Relaxed structures: Pnma PtGe(011) on P63/mmc NiAs(10-11)

2 cells of PtGe(011) on 4 of NiAs(10-11), with [01-1] along [1-210]; the film is strained by +2.3% and +0.7% in the plane and −1.6% along its normal. The learned potential PET-MAD placed the film on the substrate, for up to three pairs of terminations. DFT then relaxed up to 6 Å on each side of the interface, with the rest of the substrate held and the rest of the film rigid, and the same atoms of each slab alone.

The interface (40 As, 32 Ge, 40 Ni and 32 Pt atoms), relaxed in r2SCAN+rVV10:
144
Lattice="-7.1869 0 0 0 -11.7773 0 0 0 38.4" pbc="T T F"
As -3.595 -11.712 7.097
As -0.002 -11.712 7.097
As -5.392 -5.824 7.097
As -1.798 -5.824 7.097
Ni -5.392 -10.181 7.55
Ni -1.798 -10.181 7.55
As -3.595 -8.717 7.489
As -0.001 -8.717 7.489
Ni -3.595 -4.292 7.55
Ni -0.002 -4.292 7.55
As -5.391 -2.829 7.489
As -1.798 -2.829 7.489
Ni -3.597 -6.552 8.6
Ni -0.003 -6.552 8.6
Ni -5.394 -0.663 8.6
Ni -1.8 -0.663 8.6
As -5.389 -10.341 9.808
As -1.796 -10.341 9.808
As -7.186 -4.453 9.808
As -3.592 -4.453 9.808
Ni -7.186 -8.713 9.939
Ni -3.593 -8.713 9.939
Ni -5.389 -2.825 9.939
Ni -1.796 -2.825 9.939
As -5.391 -7.059 10.102
As -1.797 -7.059 10.102
As -3.594 -1.17 10.102
As 0 -1.17 10.102
Ni -3.595 -10.819 11.316
Ni -0.002 -10.819 11.316
Ni -5.392 -4.93 11.316
Ni -1.798 -4.93 11.316
As -3.594 -8.665 12.36
As 0 -8.665 12.36
As -5.39 -2.776 12.36
As -1.797 -2.776 12.36
Ni -5.39 -7.056 12.58
Ni -1.797 -7.056 12.58
Ni -3.594 -1.167 12.58
Ni 0 -1.167 12.58
As -5.39 -11.335 12.801
As -1.797 -11.335 12.801
As -3.594 -5.447 12.801
As 0 -5.447 12.801
Ni -5.359 -9.164 13.919
Ni -1.785 -9.171 13.888
Ni -3.607 -3.283 13.885
Ni -0.031 -3.272 13.919
As -1.813 -7.048 15.046
Ni -5.372 -11.357 15.111
As -5.406 -7.11 15.116
Ni -7.161 -5.48 15.101
As -7.175 -1.201 15.12
As -3.588 -1.178 15.051
Ni -1.733 -11.34 15.19
Ni -3.69 -5.444 15.199
As -7.17 -9.607 15.432
As -1.855 -3.775 15.417
As -5.418 -3.708 15.435
As -3.519 -9.677 15.464
Ni -3.515 -7.583 16.649
Ni -0.089 -7.462 16.729
Ni -1.9 -1.668 16.677
Ni -5.358 -1.562 16.761
As -5.175 -11.084 17.394
As -0.17 -5.235 17.396
As -1.548 -11.281 17.577
As -3.855 -5.426 17.59
Ni -6.925 -9.64 17.842
Ni -5.629 -3.767 17.848
Ni -2.037 -3.848 17.816
Ni -3.329 -9.685 18
As -5.137 -8.201 18.432
Ni -1.866 -6.199 18.526
As -3.769 -2.498 18.469
As -0.254 -2.36 18.466
As -1.542 -8.377 18.611
Ni -3.519 -0.309 18.551
Ni -6.794 -0.218 18.724
Ni -5.782 -6.058 18.844
Ge -6.422 -10.092 20.159
Ge -2.617 -4.88 20.232
Ge -6.212 -4.144 20.195
Ge -2.749 -10.807 20.256
Pt -4.269 -8.962 20.959
Pt -0.51 -6.027 21.004
Pt -4.112 -3.052 21.039
Pt -0.642 -0.159 21.122
Pt -1.271 -8.977 21.241
Pt -4.844 -0.128 21.178
Pt -4.751 -6.013 21.284
Pt -1.152 -3.071 21.29
Ge -6.302 -7.844 22.056
Ge -2.674 -7.114 22.065
Ge -6.248 -1.951 22.086
Ge -2.703 -1.223 22.114
Ge -4.414 -10.072 23.188
Ge -0.817 -4.885 23.204
Ge -4.409 -4.191 23.234
Ge -0.836 -10.761 23.27
Pt -2.312 -8.935 24.057
Pt -5.892 -5.997 24.071
Pt -2.296 -3.066 24.073
Pt -5.891 -0.091 24.058
Pt -6.509 -8.909 24.348
Pt -2.903 -6.035 24.371
Pt -6.507 -3.028 24.359
Pt -2.926 -0.133 24.396
Ge -4.397 -7.856 25.234
Ge -0.79 -7.096 25.242
Ge -4.397 -1.967 25.234
Ge -0.79 -1.207 25.242
Ge -6.109 -10.8 26.289
Ge -2.501 -10.04 26.297
Ge -6.109 -4.912 26.289
Ge -2.501 -4.151 26.297
Pt -0.393 -8.964 27.188
Pt -3.993 -5.983 27.18
Pt -0.393 -3.075 27.188
Pt -3.993 -0.094 27.18
Pt -4.586 -8.975 27.444
Pt -0.994 -5.974 27.448
Pt -4.586 -3.086 27.444
Pt -0.994 -0.086 27.448
Ge -2.493 -7.796 28.302
Ge -6.082 -7.148 28.303
Ge -2.493 -1.908 28.302
Ge -6.082 -1.259 28.303
Ge -4.301 -10.785 29.498
Ge -0.707 -10.047 29.502
Ge -4.301 -4.897 29.498
Ge -0.707 -4.159 29.502
Pt -5.767 -8.88 30.228
Pt -2.172 -6.061 30.232
Pt -5.767 -2.991 30.228
Pt -2.172 -0.172 30.232
Pt -2.845 -8.931 30.448
Pt -2.845 -3.043 30.448
Pt -6.442 -6.009 30.45
Pt -6.442 -0.12 30.45
Ge -0.698 -7.899 31.348
Ge -4.291 -7.039 31.335
Ge -0.698 -2.011 31.348
Ge -4.291 -1.15 31.335

The strained slab of Pnma PtGe(011) alone (32 Ge and 32 Pt atoms), relaxed in r2SCAN+rVV10:
64
Lattice="-7.1869 0 0 0 -11.7773 0 0 0 25.6" pbc="T T F"
Ge -2.552 -10.766 7.142
Ge -6.144 -10.04 7.142
Ge -2.552 -4.877 7.142
Ge -6.144 -4.151 7.142
Pt -4.021 -8.977 8.177
Pt -0.427 -5.938 8.175
Pt -4.021 -3.089 8.177
Pt -0.427 -0.05 8.175
Pt -1.115 -8.993 8.348
Pt -4.707 -5.924 8.348
Pt -1.115 -3.104 8.348
Pt -4.707 -0.035 8.348
Ge -6.17 -7.842 9
Ge -2.576 -7.075 9.004
Ge -6.17 -1.953 9
Ge -2.576 -1.186 9.004
Ge -0.797 -10.703 10.298
Ge -4.386 -10.102 10.301
Ge -0.797 -4.814 10.298
Ge -4.386 -4.214 10.301
Pt -2.305 -8.92 11.126
Pt -5.899 -5.995 11.119
Pt -2.305 -3.031 11.126
Pt -5.899 -0.107 11.119
Pt -6.484 -8.885 11.36
Pt -2.886 -6.034 11.363
Pt -6.484 -2.997 11.359
Pt -2.886 -0.145 11.363
Ge -4.383 -7.838 12.265
Ge -0.776 -7.077 12.273
Ge -4.383 -1.949 12.265
Ge -0.776 -1.189 12.273
Ge -6.094 -10.782 13.319
Ge -2.487 -10.022 13.328
Ge -6.094 -4.893 13.319
Ge -2.487 -4.133 13.328
Pt -0.379 -8.945 14.219
Pt -3.978 -5.965 14.211
Pt -0.379 -3.057 14.219
Pt -3.978 -0.076 14.211
Pt -4.572 -8.957 14.475
Pt -0.98 -5.956 14.479
Pt -4.572 -3.068 14.475
Pt -0.98 -0.068 14.479
Ge -2.479 -7.778 15.333
Ge -6.068 -7.13 15.334
Ge -2.479 -1.889 15.333
Ge -6.068 -1.241 15.334
Ge -4.287 -10.767 16.529
Ge -0.693 -10.029 16.533
Ge -4.287 -4.878 16.529
Ge -0.693 -4.141 16.533
Pt -5.752 -8.861 17.259
Pt -2.158 -6.043 17.263
Pt -5.752 -2.973 17.259
Pt -2.158 -0.154 17.263
Pt -2.831 -8.913 17.479
Pt -6.428 -5.991 17.481
Pt -2.831 -3.024 17.479
Pt -6.428 -0.102 17.481
Ge -0.684 -7.881 18.378
Ge -4.277 -7.02 18.366
Ge -0.684 -1.992 18.378
Ge -4.277 -1.132 18.366

The interface (40 As, 32 Ge, 40 Ni and 32 Pt atoms), relaxed in r2SCAN+rVV10:
144
Lattice="-7.1869 0 0 0 -11.7773 0 0 0 38.4" pbc="T T F"
Ni -5.389 -7.946 6.995
Ni -1.796 -7.946 6.995
Ni -7.186 -2.057 6.995
Ni -3.593 -2.057 6.995
As -7.185 -11.676 7.421
As -3.591 -11.676 7.421
As -5.388 -5.787 7.421
As -1.795 -5.787 7.421
Ni -5.388 -10.278 7.94
Ni -1.795 -10.278 7.94
Ni -7.185 -4.389 7.94
Ni -3.591 -4.389 7.94
As -3.594 -8.752 8.031
As -0.001 -8.752 8.031
As -5.391 -2.863 8.031
As -1.797 -2.863 8.031
Ni -3.598 -6.554 9.099
Ni -0.004 -6.554 9.099
Ni -5.395 -0.666 9.099
Ni -1.801 -0.666 9.099
As -5.389 -10.348 10.275
As -1.795 -10.348 10.275
As -7.185 -4.459 10.275
As -3.592 -4.459 10.275
Ni -7.184 -8.693 10.432
Ni -3.591 -8.693 10.432
Ni -5.388 -2.805 10.432
Ni -1.794 -2.805 10.432
As -5.39 -7.078 10.63
As -1.797 -7.078 10.63
As -3.594 -1.189 10.63
As 0 -1.189 10.63
Ni -3.594 -10.823 11.749
Ni 0 -10.823 11.749
Ni -5.39 -4.934 11.749
Ni -1.797 -4.934 11.749
As -3.594 -8.665 12.85
As 0 -8.665 12.85
As -5.39 -2.776 12.85
As -1.797 -2.776 12.85
Ni -5.39 -7.056 13.07
Ni -1.797 -7.056 13.07
Ni -3.594 -1.167 13.07
Ni 0 -1.167 13.07
As -5.39 -11.335 13.29
As -1.797 -11.335 13.29
As -3.594 -5.447 13.29
As 0 -5.447 13.29
Ni -5.399 -9.165 14.386
Ni -1.781 -9.184 14.376
Ni -3.582 -3.284 14.388
Ni -0.02 -3.31 14.393
As -3.551 -1.154 15.515
Ni -5.398 -11.332 15.619
Ni -1.742 -11.341 15.641
As -5.395 -7.089 15.565
As -1.775 -7.123 15.599
Ni -3.572 -5.473 15.62
As -7.181 -1.222 15.568
Ni -0.005 -5.489 15.655
As -3.574 -9.678 15.903
As -5.392 -3.794 15.912
As -7.159 -9.702 16.044
As -1.835 -3.819 15.993
Ni -5.319 -1.62 17.041
Ni -3.607 -7.526 17.139
Ni -7.134 -7.543 17.234
Ni -1.824 -1.648 17.171
As -5.228 -11.199 17.939
As -1.655 -11.232 17.984
As -3.806 -5.328 17.962
As -0.113 -5.295 18.038
Ni -3.432 -9.737 18.284
Ni -5.509 -3.752 18.293
Ni -1.981 -3.851 18.431
Ni -7.043 -9.786 18.548
As -0.144 -2.318 18.807
As -3.767 -2.178 18.755
As -5.191 -8.188 18.851
As -1.631 -8.188 18.907
Ge -6.665 -11.709 20.178
Ge -3.088 -10.795 20.337
Ge -3.005 -5.013 20.337
Ge -6.743 -5.656 20.388
Pt -4.676 -6.878 21.091
Pt -0.926 -3.66 21.085
Pt -4.442 -0.958 21.063
Pt -0.889 -9.804 21.163
Pt -1.642 -6.928 21.23
Pt -5.157 -3.866 21.264
Pt -5.203 -9.823 21.449
Pt -1.533 -0.813 21.475
Ge -3.097 -8.675 22.214
Ge -6.695 -7.937 22.215
Ge -3.027 -2.74 22.176
Ge -6.575 -1.991 22.203
Ge -1.187 -4.968 23.248
Ge -4.79 -11.576 23.297
Ge -4.776 -5.692 23.283
Ge -1.184 -10.89 23.375
Pt -2.652 -6.774 24.129
Pt -6.249 -3.889 24.14
Pt -6.269 -9.761 24.198
Pt -2.694 -0.928 24.189
Pt -3.284 -9.728 24.486
Pt -6.873 -6.825 24.472
Pt -3.277 -3.838 24.456
Pt -6.867 -0.966 24.495
Ge -1.169 -8.662 25.336
Ge -4.749 -7.902 25.344
Ge -1.169 -2.774 25.336
Ge -4.749 -2.014 25.344
Ge -2.88 -11.607 26.391
Ge -6.459 -10.846 26.399
Ge -2.88 -5.718 26.391
Ge -6.459 -4.958 26.399
Pt -4.351 -9.77 27.29
Pt -0.764 -6.789 27.282
Pt -4.351 -3.881 27.29
Pt -0.764 -0.901 27.282
Pt -1.357 -9.781 27.546
Pt -1.357 -3.893 27.546
Pt -4.953 -6.781 27.55
Pt -4.953 -0.892 27.55
Ge -6.452 -8.603 28.404
Ge -2.853 -7.954 28.405
Ge -6.452 -2.714 28.404
Ge -2.853 -2.066 28.405
Ge -1.072 -11.592 29.6
Ge -4.666 -10.854 29.604
Ge -1.072 -5.703 29.6
Ge -4.666 -4.965 29.604
Pt -2.538 -9.686 30.33
Pt -6.131 -6.867 30.334
Pt -2.538 -3.797 30.33
Pt -6.131 -0.979 30.334
Pt -6.804 -9.738 30.55
Pt -6.804 -3.849 30.55
Pt -3.213 -6.815 30.552
Pt -3.213 -0.927 30.552
Ge -4.656 -8.706 31.45
Ge -1.063 -7.845 31.437
Ge -4.656 -2.817 31.45
Ge -1.063 -1.956 31.437
